Relaxed structures: Fm-3m TiN(100) on R3m InSe(0001)

11 cells of TiN(100) on 7 of InSe(0001), with [013] along [10-10]; the film is strained by +4.7% and −5.0% in the plane and +0.1% along its normal. The learned potential PET-MAD placed the film on the substrate, for up to three pairs of terminations. DFT then relaxed up to 6 Å on each side of the interface, with the rest of the substrate held and the rest of the film rigid, and the same atoms of each slab alone.

The interface (42 In, 66 N, 42 Se and 66 Ti atoms), relaxed in r2SCAN+rVV10:
216
Lattice="0 6.9663 0 -14.077 -3.4832 0 0 0 50.4" pbc="T T F"
Se -14.072 -3.477 7.291
Se -12.061 0.006 7.291
Se -8.039 0.006 7.291
Se -4.017 0.006 7.291
Se -10.05 3.489 7.291
Se -6.028 3.489 7.291
Se -2.006 3.489 7.291
In -14.072 -1.155 8.564
In -10.05 -1.155 8.564
In -6.028 -1.155 8.564
In -12.061 2.328 8.564
In -8.039 2.328 8.564
In -4.017 2.328 8.564
In -2.006 5.812 8.564
In -10.055 -1.161 11.359
In -6.033 -1.161 11.359
In -12.066 2.322 11.359
In -8.044 2.322 11.359
In -4.022 2.322 11.359
In 0 2.322 11.359
In -2.011 5.805 11.359
Se -12.066 0 12.63
Se -8.044 0 12.63
Se -4.022 0 12.63
Se 0 0 12.63
Se -10.055 3.483 12.63
Se -6.033 3.483 12.63
Se -2.011 3.483 12.63
Se -10.055 -1.161 15.734
Se -6.033 -1.161 15.734
Se -12.066 2.322 15.734
Se -8.044 2.322 15.734
Se -4.022 2.322 15.734
Se 0 2.322 15.734
Se -2.011 5.805 15.734
In -12.066 -2.322 17.004
In -10.055 1.161 17.004
In -6.033 1.161 17.004
In -2.011 1.161 17.004
In -8.044 4.644 17.004
In -4.022 4.644 17.004
In 0 4.644 17.004
In -12.066 -2.322 19.792
In -10.055 1.161 19.792
In -6.033 1.161 19.792
In -2.011 1.161 19.792
In -8.044 4.644 19.792
In -4.022 4.644 19.792
In 0 4.644 19.792
Se -10.055 -1.161 21.062
Se -6.033 -1.161 21.062
Se -12.066 2.322 21.062
Se -8.044 2.322 21.062
Se -4.022 2.322 21.062
Se 0 2.322 21.062
Se -2.011 5.805 21.062
Se -12.066 -2.322 24.167
Se -10.055 1.161 24.167
Se -6.033 1.161 24.167
Se -2.011 1.161 24.167
Se -8.044 4.644 24.167
Se -4.022 4.644 24.167
Se 0 4.644 24.167
In -12.066 -0.004 25.433
In -8.048 0.001 25.413
In -4.014 -0.003 25.429
In -0.002 0.002 25.418
In -10.057 3.476 25.419
In -6.03 3.489 25.429
In -2.01 3.481 25.411
In -12.079 -0.029 28.249
In -8.079 -0.002 28.199
In -3.948 0.006 28.233
In 0 0.041 28.209
In -10.069 3.432 28.214
In -6.016 3.513 28.24
In -1.982 3.506 28.191
Se -6.02 1.133 29.444
Se -12.052 -2.398 29.544
Se -3.945 4.641 29.548
Se -8.094 4.662 29.502
Se -0.012 4.692 29.499
Se -10.084 1.125 29.572
Se -1.963 1.244 29.57
N -13.84 -2.491 32.468
N -11.268 -1.203 32.483
N -2.328 -0.295 32.484
N -8.697 0.045 32.492
N -6.161 1.318 32.547
N -12.551 1.63 32.471
N -3.614 2.568 32.485
N -9.985 2.915 32.48
N -1.048 3.83 32.483
N -7.42 4.148 32.531
N -4.897 5.441 32.515
Ti -9.334 -2.017 32.594
Ti -6.795 -0.742 32.634
Ti -13.199 -0.424 32.596
Ti -4.251 0.524 32.624
Ti -10.62 0.848 32.558
Ti -1.688 1.764 32.554
Ti -8.069 2.104 32.632
Ti -5.52 3.364 32.638
Ti -11.916 3.716 32.56
Ti -2.981 4.634 32.577
Ti -0.397 5.875 32.577
Ti -13.841 -2.494 34.606
N -9.357 -2.012 34.587
Ti -11.268 -1.215 34.611
N -6.798 -0.745 34.609
N -13.196 -0.429 34.577
Ti -2.315 -0.278 34.616
Ti -8.73 0.047 34.633
N -4.236 0.517 34.6
N -10.638 0.841 34.576
Ti -12.544 1.636 34.607
N -1.676 1.778 34.574
N -8.079 2.106 34.604
Ti -3.584 2.575 34.629
Ti -10.007 2.9 34.619
N -5.516 3.367 34.609
N -11.918 3.695 34.57
Ti -1.052 3.835 34.611
Ti -7.441 4.166 34.648
N -2.957 4.634 34.583
Ti -4.87 5.424 34.642
N -0.397 5.894 34.572
Ti -6.156 1.311 34.654
N -13.835 -2.488 36.734
Ti -9.359 -2.009 36.686
N -11.279 -1.221 36.737
Ti -6.799 -0.748 36.698
Ti -13.196 -0.431 36.679
N -2.315 -0.276 36.739
N -8.719 0.046 36.746
Ti -4.234 0.518 36.692
Ti -10.638 0.842 36.681
N -12.558 1.627 36.735
Ti -1.676 1.783 36.68
Ti -8.082 2.101 36.694
N -3.596 2.575 36.744
N -9.999 2.898 36.74
Ti -5.514 3.372 36.697
Ti -11.919 3.685 36.678
N -1.035 3.844 36.737
Ti -2.957 4.63 36.684
Ti -0.395 5.904 36.678
N -6.157 1.312 36.757
N -7.439 4.16 36.753
N -4.876 5.428 36.75
Ti -13.836 -2.489 38.842
N -9.356 -2.014 38.816
Ti -11.277 -1.222 38.842
N -6.796 -0.747 38.816
N -13.195 -0.431 38.816
Ti -2.319 -0.272 38.842
Ti -8.717 0.045 38.842
N -4.237 0.519 38.816
N -10.635 0.836 38.816
Ti -6.158 1.311 38.842
Ti -12.557 1.628 38.842
N -1.677 1.786 38.816
N -8.076 2.103 38.816
Ti -3.599 2.578 38.842
Ti -9.997 2.894 38.842
N -5.516 3.369 38.816
N -11.915 3.686 38.816
Ti -1.039 3.845 38.842
Ti -7.438 4.161 38.842
N -2.957 4.636 38.816
Ti -4.878 5.428 38.842
N -0.398 5.902 38.816
N -13.836 -2.49 40.944
Ti -9.358 -2.015 40.925
N -11.276 -1.223 40.944
Ti -6.799 -0.748 40.925
Ti -13.197 -0.432 40.925
N -2.318 -0.273 40.944
N -8.717 0.043 40.944
Ti -4.239 0.518 40.925
Ti -10.638 0.835 40.925
N -6.157 1.31 40.944
N -12.556 1.627 40.944
Ti -1.68 1.785 40.925
Ti -8.079 2.102 40.925
N -3.598 2.576 40.944
N -9.996 2.893 40.944
Ti -5.519 3.368 40.925
Ti -11.918 3.685 40.925
N -1.038 3.843 40.944
N -7.437 4.16 40.944
Ti -2.959 4.635 40.925
N -4.878 5.426 40.944
Ti -0.4 5.902 40.925
Ti -13.836 -2.491 42.923
Ti -11.277 -1.224 42.923
Ti -2.319 -0.274 42.923
Ti -8.717 0.043 42.923
Ti -6.158 1.309 42.923
Ti -12.556 1.626 42.923
Ti -3.598 2.576 42.923
Ti -9.997 2.892 42.923
Ti -1.039 3.842 42.923
Ti -7.438 4.159 42.923
Ti -4.878 5.426 42.923
N -9.356 -2.013 43.102
N -6.796 -0.747 43.102
N -13.195 -0.43 43.102
N -4.237 0.52 43.102
N -10.635 0.837 43.102
N -1.677 1.786 43.102
N -8.076 2.103 43.102
N -5.516 3.37 43.102
N -11.915 3.686 43.102
N -2.957 4.636 43.102
N -0.398 5.903 43.102

The strained slab of Fm-3m TiN(100) alone (66 N and 66 Ti atoms), relaxed in r2SCAN+rVV10:
132
Lattice="0 6.9663 0 -14.077 -3.4832 0 0 0 24" pbc="T T F"
N -13.834 -2.488 6.677
N -11.275 -1.221 6.677
N -2.317 -0.271 6.677
N -8.715 0.046 6.677
N -6.156 1.312 6.678
N -12.555 1.629 6.677
N -3.597 2.579 6.677
N -9.995 2.895 6.677
N -1.037 3.846 6.677
N -7.436 4.162 6.677
N -4.876 5.429 6.677
Ti -9.355 -2.013 6.847
Ti -6.796 -0.746 6.847
Ti -13.194 -0.43 6.847
Ti -4.236 0.52 6.847
Ti -10.635 0.837 6.847
Ti -1.677 1.788 6.847
Ti -8.075 2.104 6.847
Ti -5.516 3.371 6.847
Ti -11.915 3.687 6.847
Ti -2.957 4.637 6.847
Ti -0.397 5.904 6.847
N -9.355 -2.012 8.82
N -6.796 -0.746 8.82
N -13.194 -0.429 8.82
N -4.236 0.521 8.82
N -10.635 0.837 8.82
N -1.677 1.788 8.82
N -8.075 2.104 8.82
N -5.516 3.371 8.82
N -11.915 3.687 8.82
N -2.957 4.637 8.82
N -0.397 5.904 8.82
Ti -13.834 -2.488 8.86
Ti -11.275 -1.221 8.86
Ti -2.316 -0.27 8.86
Ti -8.715 0.046 8.86
Ti -6.156 1.313 8.86
Ti -12.554 1.629 8.86
Ti -3.597 2.579 8.86
Ti -9.995 2.896 8.86
Ti -1.037 3.846 8.86
Ti -7.436 4.162 8.86
Ti -4.876 5.429 8.86
Ti -9.355 -2.013 10.908
Ti -6.796 -0.746 10.908
Ti -13.194 -0.429 10.908
Ti -4.236 0.521 10.908
Ti -10.634 0.838 10.908
Ti -1.676 1.788 10.908
Ti -8.075 2.105 10.908
Ti -5.515 3.371 10.908
Ti -11.914 3.688 10.908
Ti -2.956 4.637 10.908
Ti -0.397 5.904 10.908
N -13.834 -2.487 10.971
N -11.274 -1.221 10.972
N -2.316 -0.271 10.972
N -8.715 0.046 10.972
N -6.155 1.312 10.972
N -12.554 1.629 10.972
N -3.596 2.579 10.972
N -9.995 2.895 10.972
N -1.037 3.846 10.972
N -7.435 4.162 10.972
N -4.876 5.429 10.972
N -9.353 -2.012 13.044
N -6.794 -0.745 13.044
N -13.193 -0.429 13.044
N -4.234 0.521 13.044
N -10.633 0.838 13.044
N -1.675 1.788 13.044
N -8.074 2.105 13.044
N -5.514 3.371 13.044
N -11.913 3.688 13.044
N -2.955 4.638 13.044
N -0.395 5.904 13.044
Ti -13.834 -2.486 13.07
Ti -11.275 -1.22 13.07
Ti -2.317 -0.27 13.07
Ti -8.715 0.047 13.07
Ti -6.156 1.313 13.07
Ti -12.554 1.63 13.07
Ti -3.596 2.58 13.07
Ti -9.995 2.897 13.07
Ti -1.037 3.847 13.07
Ti -7.435 4.163 13.07
Ti -4.876 5.43 13.07
N -13.833 -2.488 15.172
Ti -9.356 -2.013 15.153
N -11.274 -1.221 15.172
Ti -6.796 -0.746 15.153
Ti -13.195 -0.429 15.153
N -2.316 -0.271 15.172
N -8.714 0.045 15.172
Ti -4.237 0.52 15.153
Ti -10.636 0.837 15.153
N -6.155 1.312 15.172
N -12.554 1.629 15.172
Ti -1.677 1.787 15.153
Ti -8.076 2.104 15.153
N -3.596 2.579 15.172
N -9.994 2.895 15.172
Ti -5.517 3.37 15.153
Ti -11.915 3.687 15.153
N -1.036 3.845 15.172
N -7.435 4.162 15.172
Ti -2.957 4.637 15.153
N -4.875 5.429 15.172
Ti -0.398 5.904 15.153
Ti -13.834 -2.489 17.151
Ti -11.274 -1.222 17.151
Ti -2.316 -0.272 17.151
Ti -8.715 0.045 17.151
Ti -6.155 1.311 17.151
Ti -12.554 1.628 17.151
Ti -3.596 2.578 17.151
Ti -9.995 2.894 17.151
Ti -1.037 3.845 17.151
Ti -7.435 4.161 17.151
Ti -4.876 5.428 17.151
N -9.353 -2.011 17.33
N -6.794 -0.745 17.33
N -13.193 -0.428 17.33
N -4.234 0.522 17.33
N -10.633 0.839 17.33
N -1.675 1.788 17.33
N -8.074 2.105 17.33
N -5.514 3.372 17.33
N -11.913 3.688 17.33
N -2.955 4.638 17.33
N -0.395 5.905 17.33
